Relaxed structures from a DFT study of O on As's site at the Ga core of the 30° Shockley partial in GaAs (F-43m)

They can include metastable forms and reference structures, such as a clean host or a free molecule. Learned potentials proposed many of the starting structures, and made any amorphous part.

The defect in the perfect supercell (As287Ga288O, charge -1), relaxed in r2SCAN:
576
Lattice="20.8284 -19.6372 0 20.8284 19.6372 0 0 0 16.0337" pbc="T T T"
Ga 23.135 -16.367 -0.001
As 16.198 -13.915 -0.001
As 23.141 -13.911 -0.001
Ga 18.511 -13.095 -0.001
Ga 25.455 -13.089 -0.001
As 11.571 -10.638 0
As 18.513 -10.638 -0.001
As 25.46 -10.635 -0.001
Ga 13.885 -9.819 -0.001
Ga 20.828 -9.819 -0.001
As 13.885 -7.363 0
As 20.829 -7.363 0
Ga 9.255 -6.545 0
Ga 16.2 -6.543 0
Ga 23.146 -6.545 -0.001
As 9.255 -4.09 0
As 16.201 -4.088 0
As 23.15 -4.091 -0.001
Ga 4.619 -3.274 -0.001
Ga 11.569 -3.27 0
Ga 18.517 -3.27 0
Ga 25.469 -3.277 -0.002
As 4.623 -0.818 -0.001
As 11.57 -0.814 -0.001
As 18.515 -0.815 0
As 25.465 -0.821 -0.001
Ga 6.937 0.003 -0.001
Ga 13.884 0.006 0
Ga 20.832 0 0
As 27.777 2.447 -0.002
As 6.941 2.458 -0.001
As 13.884 2.461 -0.001
As 20.83 2.455 0
Ga 9.255 3.282 -0.001
Ga 16.199 3.283 -0.001
Ga 23.147 3.27 -0.001
As 23.145 5.726 0
As 30.088 5.72 -0.001
Ga 25.46 6.542 0
Ga 32.401 6.542 -0.001
Ga 18.513 6.552 -0.001
As 18.511 9.005 -0.002
As 25.458 8.998 0
Ga 20.826 9.82 0
Ga 27.772 9.816 0
As 20.823 12.274 -0.002
As 27.77 12.272 0
Ga 16.181 13.103 0.005
Ga 23.136 13.09 -0.001
As 33.549 -4.087 1.93
Ga 19.665 -16.369 2.003
As 19.669 -13.912 2.003
As 26.613 -13.908 2.003
Ga 15.042 -13.095 2.003
Ga 21.983 -13.092 2.003
As 15.042 -10.638 2.004
As 21.986 -10.637 2.003
As 28.93 -10.632 2.003
Ga 10.414 -9.82 2.004
Ga 17.356 -9.818 2.004
Ga 24.302 -9.817 2.002
Ga 31.244 -9.804 2.002
As 10.413 -7.364 2.004
As 17.358 -7.362 2.004
As 24.306 -7.362 2.003
As 31.25 -7.355 1.996
Ga 12.727 -6.544 2.004
Ga 19.673 -6.544 2.004
Ga 26.623 -6.544 2
Ga 33.571 -6.533 1.995
As 5.78 -4.091 2.003
As 12.727 -4.089 2.004
As 19.675 -4.088 2.004
As 26.646 -4.091 1.991
Ga 8.095 -3.272 2.004
Ga 15.042 -3.269 2.004
Ga 21.993 -3.274 2.004
Ga 28.982 -3.283 1.971
Ga 35.861 -3.291 1.993
As 1.147 -0.822 2.001
As 8.097 -0.816 2.003
As 15.042 -0.814 2.004
As 21.991 -0.818 2.004
As 28.943 -0.829 1.994
As 35.864 -0.829 1.995
Ga 3.462 -0.002 2.002
Ga 10.411 0.005 2.003
Ga 17.358 0.005 2.004
Ga 24.309 -0.004 2.003
Ga 31.27 -0.049 1.97
Ga 38.172 -0.009 2.002
As 31.253 2.423 1.992
As 38.181 2.449 2.002
As 3.467 2.453 2.003
As 10.413 2.46 2.003
As 17.356 2.46 2.003
As 24.304 2.452 2.004
Ga 5.781 3.274 2.003
Ga 12.727 3.283 2.003
Ga 19.673 3.275 2.004
Ga 26.622 3.265 2.003
Ga 33.557 3.263 2
As 12.727 5.738 2.001
As 19.671 5.73 2.003
As 26.617 5.722 2.004
As 33.557 5.721 2.003
Ga 21.987 6.545 2.004
Ga 28.933 6.538 2.004
Ga 8.099 6.552 2.003
Ga 15.039 6.569 1.999
As 15.033 9.025 1.99
As 21.985 9 2.004
As 28.929 8.995 2.004
Ga 17.352 9.825 2.003
Ga 24.299 9.817 2.004
As 17.351 12.277 2.001
As 24.297 12.272 2.003
Ga 19.662 13.093 2.002
Ga 26.611 13.09 2.004
As 19.643 15.546 1.988
Ga 21.962 16.36 1.998
As 20.825 -17.185 4.008
Ga 23.138 -16.365 4.008
As 16.199 -13.912 4.008
As 23.141 -13.91 4.008
Ga 18.512 -13.093 4.008
Ga 25.455 -13.09 4.008
As 11.572 -10.64 4.008
As 18.514 -10.637 4.008
As 25.458 -10.636 4.008
Ga 13.885 -9.819 4.008
Ga 20.829 -9.818 4.008
Ga 27.773 -9.816 4.007
As 13.885 -7.363 4.008
As 20.832 -7.362 4.008
As 27.776 -7.363 4.006
Ga 9.255 -6.546 4.008
Ga 16.2 -6.543 4.008
Ga 23.149 -6.545 4.007
Ga 30.095 -6.547 4.002
As 9.253 -4.09 4.008
As 16.201 -4.088 4.008
As 23.157 -4.09 4.005
As 30.099 -4.094 4
As 37.022 -4.092 4.005
Ga 4.618 -3.275 4.007
Ga 11.568 -3.27 4.008
Ga 18.517 -3.27 4.009
Ga 25.481 -3.279 3.998
Ga 32.416 -3.286 3.97
As 4.623 -0.819 4.007
As 11.569 -0.815 4.008
As 18.516 -0.814 4.009
As 25.469 -0.823 4.006
As 32.407 -0.831 4
As 39.337 -0.821 4.006
Ga 6.937 0.001 4.008
Ga 13.884 0.006 4.008
Ga 20.834 0 4.008
Ga 27.788 -0.012 4.002
Ga 34.718 -0.01 4.001
Ga 41.649 -0.003 4.007
As 27.78 2.444 4.006
As 34.714 2.448 4.006
As 6.94 2.455 4.008
As 13.884 2.461 4.007
As 20.83 2.455 4.008
Ga 9.254 3.277 4.008
Ga 16.198 3.283 4.007
Ga 23.147 3.27 4.008
Ga 30.099 3.252 3.999
Ga 37.026 3.268 4.007
As 9.256 5.731 4.008
As 16.196 5.738 4.004
As 23.144 5.725 4.008
As 30.09 5.713 4.005
Ga 18.513 6.55 4.008
Ga 25.46 6.541 4.008
Ga 32.401 6.54 4.007
Ga 11.57 6.554 4.007
As 11.571 9.006 4.006
As 18.512 9.003 4.007
As 25.457 8.997 4.008
Ga 13.886 9.828 4.006
Ga 20.826 9.82 4.008
Ga 27.772 9.815 4.009
As 13.883 12.278 4.006
As 20.824 12.274 4.006
As 27.77 12.271 4.008
Ga 16.197 13.092 4.008
Ga 23.137 13.091 4.008
As 23.131 15.545 4.004
Ga 18.505 16.36 4.005
Ga 19.667 -16.367 6.012
As 19.67 -13.911 6.012
As 26.613 -13.909 6.012
Ga 15.042 -13.094 6.012
Ga 21.984 -13.091 6.012
As 15.043 -10.638 6.012
As 21.986 -10.636 6.012
As 28.929 -10.634 6.013
Ga 10.415 -9.821 6.012
Ga 17.357 -9.818 6.012
Ga 24.301 -9.817 6.012
As 10.413 -7.365 6.012
As 17.358 -7.362 6.012
As 24.305 -7.363 6.012
As 31.245 -7.361 6.013
Ga 12.727 -6.544 6.012
Ga 19.674 -6.543 6.012
Ga 26.622 -6.546 6.013
Ga 33.56 -6.541 6.013
As 5.778 -4.092 6.012
As 12.727 -4.088 6.012
As 19.678 -4.088 6.012
As 26.627 -4.092 6.012
As 33.554 -4.09 6.012
Ga 8.093 -3.273 6.013
Ga 15.043 -3.269 6.012
Ga 21.998 -3.274 6.011
Ga 28.947 -3.281 6.012
Ga 35.867 -3.28 6.013
As 1.151 -0.82 6.012
As 8.096 -0.817 6.012
As 15.042 -0.813 6.012
As 21.993 -0.819 6.012
As 28.938 -0.826 6.012
As 35.869 -0.823 6.012
Ga 3.465 -0.001 6.012
Ga 10.41 0.003 6.012
Ga 17.358 0.007 6.013
Ga 24.312 -0.006 6.012
Ga 31.256 -0.017 6.012
Ga 38.181 -0.005 6.012
As 24.306 2.45 6.012
As 31.248 2.441 6.012
As 3.468 2.454 6.012
As 10.412 2.458 6.012
As 17.355 2.462 6.013
As 38.183 2.451 6.012
Ga 5.782 3.274 6.012
Ga 12.726 3.28 6.012
Ga 19.672 3.275 6.012
Ga 26.624 3.263 6.012
Ga 33.56 3.264 6.012
As 12.727 5.733 6.013
As 19.67 5.73 6.013
As 26.619 5.72 6.012
As 33.558 5.721 6.012
Ga 8.099 6.55 6.012
Ga 21.986 6.545 6.013
Ga 28.935 6.534 6.012
Ga 15.042 6.554 6.013
As 15.04 9.007 6.013
As 21.984 9 6.013
As 28.93 8.993 6.012
Ga 10.416 9.824 6.013
Ga 17.355 9.821 6.013
Ga 24.299 9.817 6.013
As 17.355 12.274 6.013
As 24.296 12.272 6.013
Ga 19.667 13.091 6.013
Ga 26.61 13.09 6.013
As 19.664 15.546 6.013
Ga 21.977 16.361 6.012
As 20.825 -17.184 8.017
Ga 23.138 -16.365 8.017
As 16.199 -13.912 8.017
As 23.141 -13.91 8.017
Ga 18.512 -13.093 8.017
Ga 25.456 -13.09 8.017
As 11.572 -10.64 8.016
As 18.514 -10.637 8.017
As 25.458 -10.636 8.017
Ga 13.885 -9.819 8.017
Ga 20.829 -9.818 8.017
Ga 27.773 -9.815 8.018
As 13.886 -7.363 8.016
As 20.831 -7.362 8.017
As 27.777 -7.362 8.019
Ga 9.255 -6.546 8.016
Ga 16.2 -6.543 8.016
Ga 23.148 -6.545 8.017
Ga 30.095 -6.546 8.024
As 9.254 -4.09 8.017
As 16.202 -4.088 8.016
As 23.155 -4.09 8.018
As 30.098 -4.094 8.024
As 37.021 -4.091 8.021
Ga 4.618 -3.275 8.018
Ga 11.569 -3.27 8.016
Ga 18.518 -3.27 8.015
Ga 25.478 -3.278 8.024
As 4.622 -0.819 8.018
As 11.569 -0.815 8.017
As 18.517 -0.815 8.016
As 25.468 -0.823 8.018
As 32.406 -0.831 8.024
As 39.336 -0.821 8.019
Ga 6.937 0.001 8.017
Ga 13.884 0.006 8.017
Ga 20.834 0 8.016
Ga 27.787 -0.012 8.022
Ga 34.718 -0.01 8.023
Ga 41.649 -0.003 8.018
As 27.779 2.445 8.018
As 34.714 2.447 8.018
As 6.94 2.456 8.017
As 13.884 2.461 8.018
As 20.831 2.455 8.016
Ga 9.254 3.277 8.017
Ga 16.198 3.284 8.018
Ga 23.148 3.27 8.016
Ga 30.098 3.253 8.025
Ga 37.026 3.268 8.018
As 9.256 5.731 8.017
As 16.195 5.739 8.021
As 23.145 5.725 8.016
As 30.09 5.714 8.018
Ga 25.461 6.541 8.016
Ga 32.401 6.54 8.017
Ga 11.57 6.554 8.018
Ga 18.512 6.55 8.017
As 11.571 9.007 8.019
As 18.511 9.003 8.019
As 25.458 8.997 8.016
Ga 13.886 9.829 8.021
Ga 20.826 9.82 8.017
Ga 27.773 9.814 8.016
As 13.882 12.28 8.022
As 20.823 12.274 8.019
As 27.77 12.271 8.016
Ga 16.197 13.093 8.018
Ga 23.137 13.091 8.018
As 23.13 15.546 8.021
Ga 18.505 16.36 8.02
Ga 32.416 -3.285 8.053
Ga 19.664 -16.369 10.021
As 19.669 -13.912 10.021
As 26.613 -13.908 10.022
Ga 15.042 -13.095 10.022
Ga 21.983 -13.092 10.021
As 15.043 -10.638 10.021
As 21.986 -10.637 10.021
As 28.93 -10.632 10.022
Ga 10.415 -9.821 10.02
Ga 17.357 -9.818 10.021
Ga 24.301 -9.817 10.022
Ga 31.244 -9.803 10.023
As 10.414 -7.364 10.02
As 17.358 -7.362 10.021
As 24.305 -7.363 10.022
As 31.249 -7.354 10.03
Ga 12.728 -6.544 10.02
Ga 19.673 -6.544 10.021
Ga 26.622 -6.543 10.025
Ga 33.569 -6.529 10.033
As 5.78 -4.092 10.021
As 12.728 -4.089 10.021
As 19.675 -4.089 10.02
As 26.643 -4.091 10.03
Ga 8.095 -3.272 10.021
Ga 15.043 -3.269 10.02
Ga 21.993 -3.274 10.02
Ga 35.859 -3.292 10.032
As 1.147 -0.822 10.024
As 8.097 -0.816 10.021
As 15.043 -0.814 10.021
As 21.991 -0.819 10.02
As 28.943 -0.83 10.029
As 35.863 -0.83 10.03
Ga 3.462 -0.002 10.022
Ga 10.411 0.005 10.021
Ga 17.358 0.005 10.02
Ga 24.309 -0.004 10.021
Ga 38.171 -0.009 10.023
As 31.252 2.425 10.031
As 38.181 2.449 10.022
As 3.467 2.453 10.022
As 10.413 2.46 10.022
As 17.357 2.46 10.021
As 24.305 2.451 10.021
Ga 5.781 3.275 10.022
Ga 12.727 3.283 10.022
Ga 19.673 3.275 10.02
Ga 26.622 3.265 10.021
Ga 33.557 3.263 10.024
As 12.727 5.738 10.024
As 19.671 5.729 10.021
As 26.618 5.722 10.02
As 33.557 5.721 10.021
Ga 21.987 6.545 10.02
Ga 28.933 6.539 10.02
Ga 8.099 6.552 10.022
Ga 15.038 6.57 10.027
As 15.032 9.028 10.038
As 21.985 8.999 10.021
As 28.93 8.995 10.02
Ga 17.352 9.826 10.023
Ga 24.3 9.817 10.02
As 17.349 12.277 10.026
As 24.297 12.272 10.021
Ga 19.661 13.093 10.024
Ga 26.611 13.09 10.02
As 19.642 15.546 10.037
Ga 21.962 16.36 10.027
As 33.546 -4.085 10.095
Ga 28.979 -3.283 10.053
Ga 31.269 -0.047 10.053
As 20.82 -17.189 12.026
Ga 23.134 -16.367 12.026
As 16.198 -13.915 12.025
As 23.14 -13.911 12.025
Ga 18.511 -13.095 12.026
Ga 25.455 -13.089 12.026
As 11.572 -10.639 12.025
As 18.513 -10.638 12.025
As 25.459 -10.635 12.026
Ga 13.885 -9.819 12.025
Ga 20.828 -9.819 12.025
Ga 27.775 -9.811 12.028
As 13.885 -7.363 12.025
As 20.83 -7.363 12.025
As 27.78 -7.36 12.027
Ga 9.255 -6.545 12.025
Ga 16.2 -6.544 12.025
Ga 23.146 -6.546 12.025
Ga 30.093 -6.528 12.04
As 9.255 -4.09 12.025
As 16.201 -4.088 12.025
As 23.15 -4.091 12.025
Ga 4.619 -3.274 12.026
Ga 11.569 -3.27 12.025
Ga 18.517 -3.27 12.024
Ga 25.47 -3.278 12.025
As 4.623 -0.818 12.025
As 11.57 -0.815 12.025
As 18.516 -0.815 12.025
As 25.465 -0.822 12.026
As 39.324 -0.827 12.029
Ga 6.938 0.003 12.025
Ga 13.885 0.006 12.025
Ga 20.832 0 12.024
Ga 27.785 -0.01 12.031
Ga 34.702 -0.014 12.042
Ga 41.638 -0.008 12.027
As 27.777 2.447 12.026
As 34.712 2.444 12.026
As 6.941 2.458 12.026
As 13.885 2.461 12.025
As 20.83 2.455 12.025
Ga 9.255 3.282 12.026
Ga 16.199 3.282 12.025
Ga 23.147 3.271 12.025
Ga 30.094 3.261 12.025
Ga 37.022 3.265 12.028
As 9.258 5.737 12.026
As 16.197 5.738 12.026
As 23.145 5.726 12.025
As 30.088 5.719 12.025
Ga 25.46 6.542 12.024
Ga 32.401 6.541 12.025
Ga 11.572 6.565 12.027
Ga 18.514 6.551 12.026
As 11.573 9.02 12.028
As 18.512 9.005 12.026
As 25.458 8.998 12.025
Ga 20.826 9.82 12.025
Ga 27.772 9.816 12.024
Ga 13.872 9.877 12.047
As 20.823 12.273 12.026
As 27.77 12.272 12.025
Ga 16.18 13.105 12.022
Ga 23.137 13.09 12.026
As 23.133 15.545 12.027
Ga 18.455 16.356 12.047
As 30.171 -4.084 12.057
As 36.954 -4.087 12.073
As 32.421 -0.898 12.058
As 13.855 12.343 12.075
Ga 32.571 -3.391 12.297
Ga 19.652 -16.379 14.029
As 19.665 -13.919 14.029
As 26.619 -13.901 14.029
Ga 15.042 -13.094 14.029
Ga 21.979 -13.096 14.029
As 15.042 -10.638 14.029
As 21.984 -10.639 14.029
As 28.948 -10.61 14.029
Ga 10.414 -9.82 14.029
Ga 17.356 -9.819 14.029
Ga 24.299 -9.819 14.029
Ga 31.269 -9.76 14.03
As 10.414 -7.364 14.029
As 17.357 -7.363 14.029
As 24.302 -7.364 14.029
As 31.301 -7.294 14.029
Ga 12.728 -6.544 14.029
Ga 19.672 -6.544 14.029
Ga 26.619 -6.545 14.029
Ga 33.56 -6.217 14.036
As 5.781 -4.091 14.029
As 12.728 -4.088 14.029
As 19.674 -4.089 14.029
As 26.627 -4.092 14.029
Ga 35.558 -3.389 14.031
Ga 8.095 -3.271 14.029
Ga 15.043 -3.269 14.029
Ga 21.991 -3.274 14.029
Ga 28.952 -3.293 14.026
As 35.826 -0.898 14.029
As 1.148 -0.821 14.029
As 8.097 -0.816 14.029
As 15.043 -0.814 14.029
As 21.989 -0.818 14.029
As 28.944 -0.831 14.029
Ga 3.462 0 14.029
Ga 10.411 0.005 14.029
Ga 17.358 0.005 14.029
Ga 24.307 -0.004 14.029
Ga 31.268 -0.018 14.029
Ga 38.138 -0.044 14.029
As 31.247 2.441 14.028
As 38.168 2.427 14.029
As 3.469 2.455 14.029
As 10.413 2.46 14.029
As 17.356 2.46 14.029
As 24.304 2.452 14.029
Ga 5.783 3.28 14.029
Ga 12.727 3.283 14.029
Ga 19.673 3.275 14.029
Ga 26.621 3.267 14.029
Ga 33.557 3.266 14.029
As 12.728 5.738 14.029
As 19.672 5.729 14.029
As 26.617 5.723 14.029
As 33.557 5.724 14.029
Ga 21.987 6.545 14.029
Ga 28.932 6.54 14.029
Ga 8.106 6.569 14.029
Ga 15.04 6.565 14.029
As 15.038 9.02 14.03
As 21.985 9 14.029
As 28.929 8.997 14.029
Ga 17.353 9.832 14.029
Ga 24.299 9.817 14.029
As 17.344 12.282 14.03
As 24.298 12.272 14.029
Ga 19.657 13.09 14.029
Ga 26.611 13.09 14.029
As 19.652 15.543 14.029
Ga 21.967 16.361 14.029
O 33.587 -4.117 14.056
Ga 32.567 -3.396 15.77
As 20.821 -17.189 16.032
Ga 27.776 -9.812 16.031
As 27.781 -7.36 16.031
Ga 30.095 -6.532 16.018
As 30.169 -4.087 15.997
As 36.955 -4.088 15.986
As 32.423 -0.903 15.998
As 39.325 -0.827 16.03
Ga 27.785 -0.01 16.026
Ga 34.703 -0.014 16.016
Ga 41.639 -0.008 16.031
As 34.712 2.443 16.031
Ga 30.094 3.261 16.032
Ga 37.022 3.264 16.03
As 9.258 5.737 16.032
As 16.197 5.738 16.032
Ga 11.571 6.565 16.031
As 11.573 9.02 16.03
Ga 13.874 9.874 16.014
As 13.857 12.338 15.988
As 23.133 15.545 16.032
Ga 18.456 16.356 16.012
